Relaxed structures from a DFT study of Si2H6 adsorbed on Mo(110) precovered with 10.7 O per nm²

They can include metastable forms and reference structures, such as a clean host or a free molecule. Learned potentials proposed many of the starting structures, and made any amorphous part.

A slab (H6Mo64O12Si2), relaxed in rev-vdW-DF2 with the first 32 atoms held:
84
Lattice="10.9074 0 0 -3.6358 10.2836 0 0 0 25" pbc="T T F"
Mo 0 0 6
Mo 2.727 0 6
Mo 5.454 0 6
Mo 8.181 0 6
Mo -0.909 2.571 6
Mo 1.818 2.571 6
Mo 4.545 2.571 6
Mo 7.272 2.571 6
Mo -1.818 5.142 6
Mo 0.909 5.142 6
Mo 3.636 5.142 6
Mo 6.363 5.142 6
Mo -2.727 7.713 6
Mo 0 7.713 6
Mo 2.727 7.713 6
Mo 5.454 7.713 6
Mo 0.909 1.285 8.226
Mo 3.636 1.285 8.226
Mo 6.363 1.285 8.226
Mo 9.089 1.285 8.226
Mo 0 3.856 8.226
Mo 2.727 3.856 8.226
Mo 5.454 3.856 8.226
Mo 8.181 3.856 8.226
Mo -0.909 6.427 8.226
Mo 1.818 6.427 8.226
Mo 4.545 6.427 8.226
Mo 7.272 6.427 8.226
Mo -1.818 8.998 8.226
Mo 0.909 8.998 8.226
Mo 3.636 8.998 8.226
Mo 6.363 8.998 8.226
Mo 2.719 0.032 10.45
Mo 1.821 2.601 10.444
Mo -1.811 5.122 10.436
Mo -3.572 10.231 10.449
Mo -0.86 2.547 10.484
Mo 7.29 2.493 10.455
Mo 4.545 2.564 10.473
Mo 3.64 5.139 10.469
Mo 6.383 5.074 10.47
Mo 0.895 5.164 10.482
Mo 5.493 7.649 10.483
Mo -2.678 7.671 10.469
Mo -0.02 7.749 10.465
Mo 2.738 7.696 10.482
Mo 4.601 10.217 10.487
Mo 1.827 10.267 10.477
Mo 9.289 0.998 12.632
Mo 0.97 9.117 12.644
Mo 6.487 1.155 12.733
Mo 3.715 1.389 12.654
Mo 1.021 1.543 12.705
Mo 8.225 3.478 12.658
Mo 5.535 3.742 12.737
Mo 2.769 3.976 12.705
Mo -0.094 4.08 12.664
Mo 7.406 6.039 12.696
Mo 1.858 6.555 12.674
Mo -0.882 6.669 12.745
Mo 6.523 8.578 12.684
Mo 3.786 8.905 12.746
Mo 4.652 6.299 12.751
Mo -1.808 9.312 12.755
O 0.01 0.02 13.663
O -1.737 4.975 13.692
O -2.623 7.636 13.722
O 7.881 0.267 13.893
O 4.959 0.409 13.893
O 6.871 2.777 13.94
O 4.036 2.958 13.907
O 1.219 3.151 13.876
O 5.973 5.354 13.945
O 3.11 5.601 13.921
O 5.085 7.93 13.946
O 2.243 8.162 13.88
H 0.145 6.581 14.448
H -1.062 9.804 14.53
Si -0.348 6.969 15.877
Si -1.286 9.122 15.901
H -2.738 9.168 16.212
H -1.279 5.896 16.317
H 0.945 6.925 16.617
H -0.506 10.031 16.791

A slab (H6Mo64O12Si2), relaxed in rev-vdW-DF2 with the first 32 atoms held:
84
Lattice="10.9074 0 0 -3.6358 10.2836 0 0 0 25" pbc="T T F"
Mo 0 0 6
Mo 2.727 0 6
Mo 5.454 0 6
Mo 8.181 0 6
Mo -0.909 2.571 6
Mo 1.818 2.571 6
Mo 4.545 2.571 6
Mo 7.272 2.571 6
Mo -1.818 5.142 6
Mo 0.909 5.142 6
Mo 3.636 5.142 6
Mo 6.363 5.142 6
Mo -2.727 7.713 6
Mo 0 7.713 6
Mo 2.727 7.713 6
Mo 5.454 7.713 6
Mo 0.909 1.285 8.226
Mo 3.636 1.285 8.226
Mo 6.363 1.285 8.226
Mo 9.089 1.285 8.226
Mo 0 3.856 8.226
Mo 2.727 3.856 8.226
Mo 5.454 3.856 8.226
Mo 8.181 3.856 8.226
Mo -0.909 6.427 8.226
Mo 1.818 6.427 8.226
Mo 4.545 6.427 8.226
Mo 7.272 6.427 8.226
Mo -1.818 8.998 8.226
Mo 0.909 8.998 8.226
Mo 3.636 8.998 8.226
Mo 6.363 8.998 8.226
Mo 2.735 0.002 10.437
Mo 1.838 2.594 10.439
Mo 0.918 5.148 10.439
Mo 7.311 2.524 10.481
Mo -0.858 2.553 10.498
Mo 4.554 2.563 10.47
Mo -1.808 5.138 10.461
Mo 3.636 5.137 10.465
Mo 6.361 5.099 10.451
Mo -2.696 7.69 10.46
Mo -0.021 7.723 10.467
Mo 2.73 7.698 10.488
Mo 5.484 7.668 10.478
Mo 4.606 10.239 10.506
Mo -3.567 10.253 10.465
Mo 1.837 10.266 10.487
Mo 3.743 1.371 12.647
Mo 8.224 3.669 12.635
Mo -0.93 6.427 12.649
Mo 9.303 1.031 12.741
Mo 6.514 1.213 12.742
Mo 1.149 1.395 12.679
Mo 5.506 3.753 12.721
Mo -0.015 3.883 12.667
Mo 2.738 3.938 12.73
Mo 7.284 6.098 12.721
Mo 4.596 6.33 12.731
Mo 1.834 6.514 12.66
Mo 6.47 8.687 12.69
Mo 0.955 9.096 12.655
Mo -1.761 9.194 12.748
Mo 3.774 8.928 12.751
O -2.527 7.491 13.704
O -3.563 10.249 13.735
O 9.57 2.805 13.82
O 7.841 0.276 13.936
O 4.998 0.404 13.875
O 4.045 2.938 13.909
O 6.858 2.855 13.908
O 1.314 2.983 13.904
O 5.915 5.385 13.949
O 3.083 5.578 13.918
O 5.07 7.961 13.945
O 2.219 8.131 13.868
H -0.035 5.925 14.288
H -0.798 9.343 14.499
Si -0.702 6.362 15.671
H -1.907 5.523 15.905
Si -1.09 8.677 15.867
H -2.485 9.016 16.257
H 0.43 5.914 16.535
H -0.094 9.352 16.748

A slab (H6Mo64O12Si2), relaxed in rev-vdW-DF2 with the first 32 atoms held:
84
Lattice="10.9074 0 0 -3.6358 10.2836 0 0 0 25" pbc="T T F"
Mo 0 0 6
Mo 2.727 0 6
Mo 5.454 0 6
Mo 8.181 0 6
Mo -0.909 2.571 6
Mo 1.818 2.571 6
Mo 4.545 2.571 6
Mo 7.272 2.571 6
Mo -1.818 5.142 6
Mo 0.909 5.142 6
Mo 3.636 5.142 6
Mo 6.363 5.142 6
Mo -2.727 7.713 6
Mo 0 7.713 6
Mo 2.727 7.713 6
Mo 5.454 7.713 6
Mo 0.909 1.285 8.226
Mo 3.636 1.285 8.226
Mo 6.363 1.285 8.226
Mo 9.089 1.285 8.226
Mo 0 3.856 8.226
Mo 2.727 3.856 8.226
Mo 5.454 3.856 8.226
Mo 8.181 3.856 8.226
Mo -0.909 6.427 8.226
Mo 1.818 6.427 8.226
Mo 4.545 6.427 8.226
Mo 7.272 6.427 8.226
Mo -1.818 8.998 8.226
Mo 0.909 8.998 8.226
Mo 3.636 8.998 8.226
Mo 6.363 8.998 8.226
Mo 2.735 0.007 10.439
Mo 1.833 2.593 10.44
Mo 6.36 5.099 10.447
Mo 9.091 5.129 10.449
Mo -0.852 2.543 10.492
Mo 7.31 2.521 10.479
Mo 4.553 2.565 10.466
Mo 3.634 5.138 10.467
Mo 0.907 5.156 10.456
Mo -2.686 7.679 10.463
Mo -0.022 7.734 10.469
Mo 2.73 7.697 10.489
Mo 5.489 7.665 10.476
Mo -3.565 10.245 10.465
Mo 4.605 10.238 10.499
Mo 1.838 10.268 10.486
Mo 3.746 1.379 12.64
Mo 8.23 3.665 12.624
Mo 9.307 1.032 12.726
Mo 6.511 1.214 12.737
Mo 1.144 1.407 12.685
Mo 5.51 3.756 12.712
Mo -0.006 3.908 12.682
Mo 2.74 3.949 12.734
Mo 7.292 6.108 12.72
Mo 4.606 6.339 12.721
Mo -0.911 6.422 12.732
Mo 1.829 6.522 12.686
Mo 6.494 8.684 12.691
Mo 3.785 8.935 12.74
Mo 0.957 9.095 12.657
Mo -1.754 9.204 12.757
O 0.031 0.004 13.731
O -2.613 7.548 13.712
O 9.564 2.78 13.803
O 7.844 0.281 13.925
O 4.996 0.406 13.869
O 4.049 2.945 13.902
O 6.862 2.856 13.895
O 1.323 2.986 13.908
O 5.921 5.384 13.937
O 3.11 5.586 13.917
O 5.075 7.966 13.935
O 2.252 8.156 13.862
H -0.654 5.256 14.083
H -0.971 9.651 14.481
Si -0.232 6.606 15.317
H 1.189 6.374 15.707
Si -0.898 8.815 15.8
H -1.09 5.752 16.204
H -2.271 8.938 16.364
H 0.083 9.652 16.552

A slab (H6Mo64O12Si2), relaxed in rev-vdW-DF2 with the first 32 atoms held:
84
Lattice="10.9074 0 0 -3.6358 10.2836 0 0 0 25" pbc="T T F"
Mo 0 0 6
Mo 2.727 0 6
Mo 5.454 0 6
Mo 8.181 0 6
Mo -0.909 2.571 6
Mo 1.818 2.571 6
Mo 4.545 2.571 6
Mo 7.272 2.571 6
Mo -1.818 5.142 6
Mo 0.909 5.142 6
Mo 3.636 5.142 6
Mo 6.363 5.142 6
Mo -2.727 7.713 6
Mo 0 7.713 6
Mo 2.727 7.713 6
Mo 5.454 7.713 6
Mo 0.909 1.285 8.226
Mo 3.636 1.285 8.226
Mo 6.363 1.285 8.226
Mo 9.089 1.285 8.226
Mo 0 3.856 8.226
Mo 2.727 3.856 8.226
Mo 5.454 3.856 8.226
Mo 8.181 3.856 8.226
Mo -0.909 6.427 8.226
Mo 1.818 6.427 8.226
Mo 4.545 6.427 8.226
Mo 7.272 6.427 8.226
Mo -1.818 8.998 8.226
Mo 0.909 8.998 8.226
Mo 3.636 8.998 8.226
Mo 6.363 8.998 8.226
Mo -0.88 2.55 10.427
Mo 7.29 2.556 10.439
Mo -1.785 5.121 10.418
Mo 6.404 5.109 10.449
Mo 1.836 2.552 10.476
Mo 4.559 2.57 10.486
Mo 0.923 5.118 10.48
Mo 3.675 5.113 10.488
Mo -2.713 7.694 10.468
Mo 0.017 7.699 10.482
Mo 2.758 7.688 10.488
Mo 5.489 7.679 10.481
Mo -3.617 10.266 10.471
Mo -0.9 10.277 10.485
Mo 1.828 10.274 10.487
Mo 4.572 10.275 10.478
Mo 9.095 1.199 12.648
Mo 8.296 3.795 12.615
Mo 3.677 1.211 12.739
Mo 6.396 1.169 12.68
Mo 0.9 1.291 12.748
Mo 5.572 3.681 12.741
Mo 2.816 3.791 12.721
Mo 0.046 3.887 12.672
Mo 4.717 6.301 12.715
Mo -0.777 6.446 12.651
Mo 1.962 6.385 12.724
Mo 7.467 6.361 12.661
Mo 3.732 8.869 12.712
Mo 6.463 8.918 12.717
Mo -1.733 8.981 12.726
Mo 1.015 8.952 12.746
H 6.03 5.401 13.707
O 2.242 0.335 13.915
O 5.007 0.296 13.932
O 7.721 0.265 13.863
O 10.391 0.332 13.88
O 1.302 2.943 13.887
O 4.104 2.87 13.926
O 3.284 5.442 13.886
O 0.469 5.493 13.864
O 5.065 7.941 13.88
O 7.776 7.933 13.885
O -0.418 8.025 13.895
O 2.328 8.007 13.931
H 8.55 3.701 14.517
Si 7.066 3.112 14.88
H 6.491 4.254 15.677
H 8.898 0.891 16.268
H 6.485 0.331 16.386
Si 7.514 1.401 16.46
H 7.419 2.108 17.773

A slab (H6Mo64O12Si2), relaxed in rev-vdW-DF2 with the first 32 atoms held:
84
Lattice="10.9074 0 0 -3.6358 10.2836 0 0 0 25" pbc="T T F"
Mo 0 0 6
Mo 2.727 0 6
Mo 5.454 0 6
Mo 8.181 0 6
Mo -0.909 2.571 6
Mo 1.818 2.571 6
Mo 4.545 2.571 6
Mo 7.272 2.571 6
Mo -1.818 5.142 6
Mo 0.909 5.142 6
Mo 3.636 5.142 6
Mo 6.363 5.142 6
Mo -2.727 7.713 6
Mo 0 7.713 6
Mo 2.727 7.713 6
Mo 5.454 7.713 6
Mo 0.909 1.285 8.226
Mo 3.636 1.285 8.226
Mo 6.363 1.285 8.226
Mo 9.089 1.285 8.226
Mo 0 3.856 8.226
Mo 2.727 3.856 8.226
Mo 5.454 3.856 8.226
Mo 8.181 3.856 8.226
Mo -0.909 6.427 8.226
Mo 1.818 6.427 8.226
Mo 4.545 6.427 8.226
Mo 7.272 6.427 8.226
Mo -1.818 8.998 8.226
Mo 0.909 8.998 8.226
Mo 3.636 8.998 8.226
Mo 6.363 8.998 8.226
Mo 5.495 7.63 10.442
Mo 2.707 0.05 10.455
Mo -0.864 2.528 10.494
Mo 7.293 2.488 10.456
Mo 1.796 2.61 10.484
Mo 4.549 2.56 10.478
Mo -1.794 5.114 10.47
Mo 3.652 5.142 10.464
Mo 6.4 5.065 10.469
Mo 0.891 5.174 10.488
Mo -2.681 7.675 10.453
Mo 2.73 7.699 10.473
Mo -0.026 7.754 10.455
Mo -3.6 10.225 10.459
Mo 4.567 10.191 10.459
Mo 1.817 10.265 10.481
Mo 8.283 3.484 12.648
Mo 6.538 8.632 12.619
Mo 0.966 9.13 12.644
Mo 9.219 0.898 12.651
Mo 6.503 1.176 12.724
Mo 3.705 1.388 12.667
Mo 5.552 3.72 12.737
Mo 2.803 3.97 12.68
Mo 7.357 6.089 12.692
Mo 4.64 6.313 12.676
Mo 1.838 6.563 12.666
Mo 3.823 8.829 12.737
Mo 0.86 1.688 12.826
Mo -0.123 4.26 12.832
Mo -0.926 6.788 12.755
Mo -1.802 9.442 12.753
O 0.027 0.011 13.662
O 9.847 2.55 13.715
O -1.808 5.128 13.707
O -2.698 7.734 13.675
O 7.823 0.155 13.913
O 4.982 0.42 13.875
O 6.874 2.775 13.939
O 4.04 2.959 13.907
O 1.313 3.327 13.893
O 5.927 5.38 13.919
O 3.143 5.642 13.871
O 2.28 8.164 13.86
H 0.044 6.795 14.512
H -1.124 9.959 14.569
Si -0.468 7.142 15.937
Si -1.351 9.315 15.957
H -1.437 6.082 16.325
H -2.801 9.386 16.273
H 0.798 7.052 16.719
H -0.553 10.217 16.837

A slab (H6Mo64O12Si2), relaxed in rev-vdW-DF2 with the first 32 atoms held:
84
Lattice="10.9074 0 0 -3.6358 10.2836 0 0 0 25" pbc="T T F"
Mo 0 0 6
Mo 2.727 0 6
Mo 5.454 0 6
Mo 8.181 0 6
Mo -0.909 2.571 6
Mo 1.818 2.571 6
Mo 4.545 2.571 6
Mo 7.272 2.571 6
Mo -1.818 5.142 6
Mo 0.909 5.142 6
Mo 3.636 5.142 6
Mo 6.363 5.142 6
Mo -2.727 7.713 6
Mo 0 7.713 6
Mo 2.727 7.713 6
Mo 5.454 7.713 6
Mo 0.909 1.285 8.226
Mo 3.636 1.285 8.226
Mo 6.363 1.285 8.226
Mo 9.089 1.285 8.226
Mo 0 3.856 8.226
Mo 2.727 3.856 8.226
Mo 5.454 3.856 8.226
Mo 8.181 3.856 8.226
Mo -0.909 6.427 8.226
Mo 1.818 6.427 8.226
Mo 4.545 6.427 8.226
Mo 7.272 6.427 8.226
Mo -1.818 8.998 8.226
Mo 0.909 8.998 8.226
Mo 3.636 8.998 8.226
Mo 6.363 8.998 8.226
Mo 2.724 0 10.429
Mo 1.843 2.523 10.435
Mo 5.459 0.007 10.457
Mo -0.863 2.543 10.486
Mo 4.529 2.574 10.471
Mo 7.269 2.564 10.483
Mo -1.761 5.118 10.497
Mo 0.972 5.109 10.468
Mo 3.669 5.132 10.475
Mo 6.384 5.139 10.47
Mo -2.706 7.694 10.478
Mo 0.021 7.709 10.485
Mo 2.746 7.701 10.489
Mo 5.456 7.716 10.469
Mo 4.557 10.267 10.463
Mo 7.258 10.266 10.459
Mo 6.345 1.268 12.588
Mo -1.818 8.901 12.641
Mo 0.894 0.999 12.697
Mo 3.578 1.274 12.653
Mo 9.059 1.255 12.741
Mo 0.236 3.736 12.658
Mo 8.325 3.85 12.65
Mo 2.878 4.01 12.719
Mo 1.912 6.418 12.676
Mo 7.389 6.394 12.722
Mo 4.702 6.453 12.712
Mo 6.366 8.905 12.718
Mo 0.851 8.989 12.665
Mo 5.671 3.894 12.808
Mo -0.724 6.281 12.756
Mo 3.6 9.018 12.76
O 1.954 2.471 13.666
O 4.981 2.28 13.79
O 9.672 2.926 13.817
O -0.486 7.98 13.847
O 10.395 0.281 13.913
O 7.588 0.423 13.9
O 8.739 5.42 13.886
O 3.235 5.537 13.912
O 6.003 5.472 13.942
O 7.749 8.03 13.89
O 2.155 8.055 13.859
O 4.93 8.079 13.948
H 2.943 7.339 16.44
H 6.912 8.689 16.426
H 4.943 10.113 16.417
H 4.909 5.918 16.463
Si 4.237 7.07 17.136
Si 5.619 8.977 17.113
H 3.932 6.668 18.543
H 5.92 9.406 18.513

A slab (H6Mo64O12Si2), relaxed in rev-vdW-DF2 with the first 32 atoms held:
84
Lattice="10.9074 0 0 -3.6358 10.2836 0 0 0 25" pbc="T T F"
Mo 0 0 6
Mo 2.727 0 6
Mo 5.454 0 6
Mo 8.181 0 6
Mo -0.909 2.571 6
Mo 1.818 2.571 6
Mo 4.545 2.571 6
Mo 7.272 2.571 6
Mo -1.818 5.142 6
Mo 0.909 5.142 6
Mo 3.636 5.142 6
Mo 6.363 5.142 6
Mo -2.727 7.713 6
Mo 0 7.713 6
Mo 2.727 7.713 6
Mo 5.454 7.713 6
Mo 0.909 1.285 8.226
Mo 3.636 1.285 8.226
Mo 6.363 1.285 8.226
Mo 9.089 1.285 8.226
Mo 0 3.856 8.226
Mo 2.727 3.856 8.226
Mo 5.454 3.856 8.226
Mo 8.181 3.856 8.226
Mo -0.909 6.427 8.226
Mo 1.818 6.427 8.226
Mo 4.545 6.427 8.226
Mo 7.272 6.427 8.226
Mo -1.818 8.998 8.226
Mo 0.909 8.998 8.226
Mo 3.636 8.998 8.226
Mo 6.363 8.998 8.226
Mo 10.01 2.532 10.449
Mo 1.821 2.582 10.432
Mo -3.584 10.241 10.448
Mo -0.896 10.273 10.43
Mo 7.291 2.537 10.47
Mo 4.541 2.571 10.467
Mo -1.767 5.103 10.49
Mo 0.929 5.132 10.453
Mo 3.628 5.146 10.523
Mo 6.38 5.125 10.473
Mo -2.662 7.667 10.469
Mo 0.021 7.704 10.487
Mo 2.742 7.722 10.468
Mo 5.494 7.707 10.467
Mo 1.817 10.279 10.475
Mo 4.562 10.279 10.456
Mo 1.035 1.203 12.606
Mo 3.667 1.395 12.625
Mo 6.468 8.888 12.644
Mo 9.175 1.093 12.727
Mo 6.45 1.27 12.72
Mo -0.036 3.518 12.673
Mo 8.233 3.724 12.717
Mo 5.552 3.863 12.68
Mo 7.418 6.296 12.7
Mo 4.69 6.444 12.727
Mo 1.974 6.655 12.734
Mo 3.749 9.01 12.708
Mo 0.973 9.13 12.674
Mo -0.676 6.34 12.766
Mo -1.722 8.927 12.802
Mo 2.596 4.037 12.858
O 0.951 4.992 13.61
O 3.985 3.056 13.791
O 7.776 0.341 13.942
O 4.941 0.49 13.867
O 9.541 2.72 13.922
O 6.805 2.896 13.908
O 8.743 5.34 13.853
O 5.97 5.478 13.898
O 3.283 5.692 13.935
O 7.691 7.928 13.876
O 5.081 8.101 13.886
O 2.282 8.238 13.931
H 0.894 1.643 14.426
H -0.274 6.605 14.655
Si 1.551 0.203 14.916
Si -0.686 8.072 15.03
H 0.556 8.561 15.693
H 2.669 0.723 15.768
H -3.18 9.999 15.805
H -1.712 7.768 16.075

A slab (Mo64O12), relaxed in rev-vdW-DF2 with the first 32 atoms held:
76
Lattice="10.9074 0 0 -3.6358 10.2836 0 0 0 25" pbc="T T F"
Mo 0 0 6
Mo 2.727 0 6
Mo 5.454 0 6
Mo 8.181 0 6
Mo -0.909 2.571 6
Mo 1.818 2.571 6
Mo 4.545 2.571 6
Mo 7.272 2.571 6
Mo -1.818 5.142 6
Mo 0.909 5.142 6
Mo 3.636 5.142 6
Mo 6.363 5.142 6
Mo -2.727 7.713 6
Mo 0 7.713 6
Mo 2.727 7.713 6
Mo 5.454 7.713 6
Mo 0.909 1.285 8.226
Mo 3.636 1.285 8.226
Mo 6.363 1.285 8.226
Mo 9.089 1.285 8.226
Mo 0 3.856 8.226
Mo 2.727 3.856 8.226
Mo 5.454 3.856 8.226
Mo 8.181 3.856 8.226
Mo -0.909 6.427 8.226
Mo 1.818 6.427 8.226
Mo 4.545 6.427 8.226
Mo 7.272 6.427 8.226
Mo -1.818 8.998 8.226
Mo 0.909 8.998 8.226
Mo 3.636 8.998 8.226
Mo 6.363 8.998 8.226
Mo 9.989 2.529 10.445
Mo 1.826 2.56 10.447
Mo 0.947 5.094 10.446
Mo -3.592 10.256 10.447
Mo -0.876 10.267 10.403
Mo 7.284 2.55 10.486
Mo 4.543 2.576 10.469
Mo -1.779 5.116 10.49
Mo 3.621 5.144 10.538
Mo 6.376 5.145 10.485
Mo -2.665 7.69 10.474
Mo 0.043 7.691 10.453
Mo 2.738 7.716 10.475
Mo 5.491 7.712 10.484
Mo 1.813 10.278 10.487
Mo 4.556 10.278 10.474
Mo 1.021 1.142 12.541
Mo 3.624 1.401 12.641
Mo -0.726 6.24 12.609
Mo 9.184 1.105 12.728
Mo 6.433 1.285 12.732
Mo -0.006 3.472 12.654
Mo 8.225 3.749 12.743
Mo 5.536 3.882 12.691
Mo 7.391 6.306 12.731
Mo 1.922 6.674 12.746
Mo -1.763 8.88 12.658
Mo 6.461 8.898 12.671
Mo 3.731 9.023 12.727
Mo 0.899 9.134 12.679
Mo 4.658 6.458 12.75
Mo 2.532 4.078 12.914
O 0.836 5.087 13.629
O 3.954 3.067 13.781
O 7.76 0.358 13.941
O 4.906 0.487 13.86
O 9.54 2.723 13.925
O 6.791 2.911 13.917
O 8.791 5.399 13.851
O 5.947 5.493 13.928
O 7.836 7.984 13.865
O 5.082 8.124 13.909
O 2.22 8.263 13.932
O 3.238 5.715 13.962
